Relaxed crystal structures

V2ZnN (P63/mmc), relaxed in r2SCAN:
{"group": "P6_3/mmc", "cell": {"a": 2.867, "c": 13.048}, "sites": [["V", "4f", "1/3", "2/3", 0.0848], ["Zn", "2d", "1/3", "2/3", 0.75], ["N", "2a", 0, 0, 0]]}

ZnTi2N3 (R3m), relaxed in r2SCAN:
{"group": "R3m", "cell": {"a": 3.026, "c": 23.186}, "sites": [["Zn", "3a", 0, 0, 0.9117], ["Ti", "3a", 0, 0, 0.3693], ["Ti", "3a", 0, 0, 0.1435], ["N", "3a", 0, 0, -0.0065], ["N", "3a", 0, 0, 0.7587], ["N", "3a", 0, 0, 0.5291]]}

ZnZr2N3 (R3m), relaxed in r2SCAN:
{"group": "R3m", "cell": {"a": 3.254, "c": 24.062}, "sites": [["Zn", "3a", 0, 0, 0.9176], ["Zr", "3a", 0, 0, 0.373], ["Zr", "3a", 0, 0, 0.1525], ["N", "3a", 0, 0, -0.0031], ["N", "3a", 0, 0, 0.7649], ["N", "3a", 0, 0, 0.5403]]}

ZnTaN2 (P3m1), relaxed in r2SCAN:
{"group": "P3m1", "cell": {"a": 3.092, "c": 5.473}, "sites": [["Zn", "1a", 0, 0, 0.638], ["Ta", "1b", "1/3", "2/3", 0.1886], ["N", "1a", 0, 0, -0.0141], ["N", "1c", "2/3", "1/3", 0.431]]}

ZnTaN2 (R3m), relaxed in r2SCAN:
{"group": "R3m", "cell": {"a": 3.048, "c": 16.709}, "sites": [["Zn", "3a", 0, 0, 0.8882], ["Ta", "3a", 0, 0, 0.4045], ["N", "3a", 0, 0, 0.0022], ["N", "3a", 0, 0, 0.1531]]}

ZnTi3N4 (R3m), relaxed in r2SCAN:
{"group": "R3m", "cell": {"a": 3.025, "c": 30.333}, "sites": [["Zn", "3a", 0, 0, 0.9377], ["Ti", "3a", 0, 0, 0.6992], ["Ti", "3a", 0, 0, 0.1157], ["Ti", "3a", 0, 0, 0.5268], ["N", "3a", 0, 0, 0.0007], ["N", "3a", 0, 0, 0.4081], ["N", "3a", 0, 0, 0.8218], ["N", "3a", 0, 0, 0.234]]}

ZnHf2N3 (R3m), relaxed in r2SCAN:
{"group": "R3m", "cell": {"a": 3.216, "c": 23.951}, "sites": [["Zn", "3a", 0, 0, 0.9172], ["Hf", "3a", 0, 0, 0.373], ["Hf", "3a", 0, 0, 0.1512], ["N", "3a", 0, 0, -0.0034], ["N", "3a", 0, 0, 0.7642], ["N", "3a", 0, 0, 0.5383]]}

ZnHfZrN3 (R3m), relaxed in r2SCAN:
{"group": "R3m", "cell": {"a": 3.232, "c": 24.024}, "sites": [["Zn", "3a", 0, 0, 0.9174], ["Hf", "3a", 0, 0, 0.3725], ["Zr", "3a", 0, 0, 0.1518], ["N", "3a", 0, 0, -0.003], ["N", "3a", 0, 0, 0.7629], ["N", "3a", 0, 0, 0.5401]]}

Zn3HfZr5N9 (Cm), relaxed in r2SCAN:
{"group": "Cm", "cell": {"a": 5.624, "b": 9.747, "c": 8.229, "beta": 103.11}, "sites": [["Zn", "2a", 0.9176, 0, 0.7528], ["Zn", "4b", 0.9178, 0.3333, 0.7531], ["Zr", "2a", 0.375, 0, 0.12], ["Zr", "4b", 0.3753, 0.3334, 0.1199], ["Hf", "2a", 0.1537, 0, 0.458], ["Zr", "4b", 0.1531, 0.3332, 0.4566], ["N", "2a", 0.9983, 0, 0.9903], ["N", "4b", 0.9987, 0.3333, 0.9907], ["N", "2a", 0.7716, 0, 0.2964], ["N", "4b", 0.7642, 0.3359, 0.2963], ["N", "2a", 0.5366, 0, 0.6193], ["N", "4b", 0.5429, 0.3354, 0.6193]]}

ZnHfZrN3 (R3m), relaxed in r2SCAN:
{"group": "R3m", "cell": {"a": 3.213, "c": 24.335}, "sites": [["Zn", "3a", 0, 0, 0.9219], ["Hf", "3a", 0, 0, 0.7089], ["Zr", "3a", 0, 0, 0.157], ["N", "3a", 0, 0, 0.0012], ["N", "3a", 0, 0, 0.4313], ["N", "3a", 0, 0, 0.5463]]}

ZnHfZrN3 (R3m), relaxed in r2SCAN:
{"group": "R3m", "cell": {"a": 3.278, "c": 25.417}, "sites": [["Zn", "3a", 0, 0, 0.9276], ["Hf", "3a", 0, 0, 0.7074], ["Zr", "3a", 0, 0, 0.147], ["N", "3a", 0, 0, -0.0001], ["N", "3a", 0, 0, 0.4259], ["N", "3a", 0, 0, 0.8556]]}

ZnHfZrN3 (Cm), relaxed in r2SCAN:
{"group": "Cm", "cell": {"a": 17.052, "b": 3.273, "c": 5.772, "beta": 96.44}, "sites": [["Zn", "2a", 0, 0, 0], ["Zn", "2a", 0.4992, 0, 0.6632], ["Hf", "2a", 0.1668, 0, 0.47], ["Hf", "2a", 0.666, 0, 0.9702], ["Zr", "2a", 0.3313, 0, 0.1996], ["Zr", "2a", 0.8366, 0, 0.7011], ["N", "2a", 0.1126, 0, 0.1254], ["N", "2a", 0.2489, 0, 0.8354], ["N", "2a", 0.3865, 0, 0.5406], ["N", "2a", 0.612, 0, 0.6186], ["N", "2a", 0.7476, 0, 0.3348], ["N", "2a", 0.888, 0, 0.0577]]}
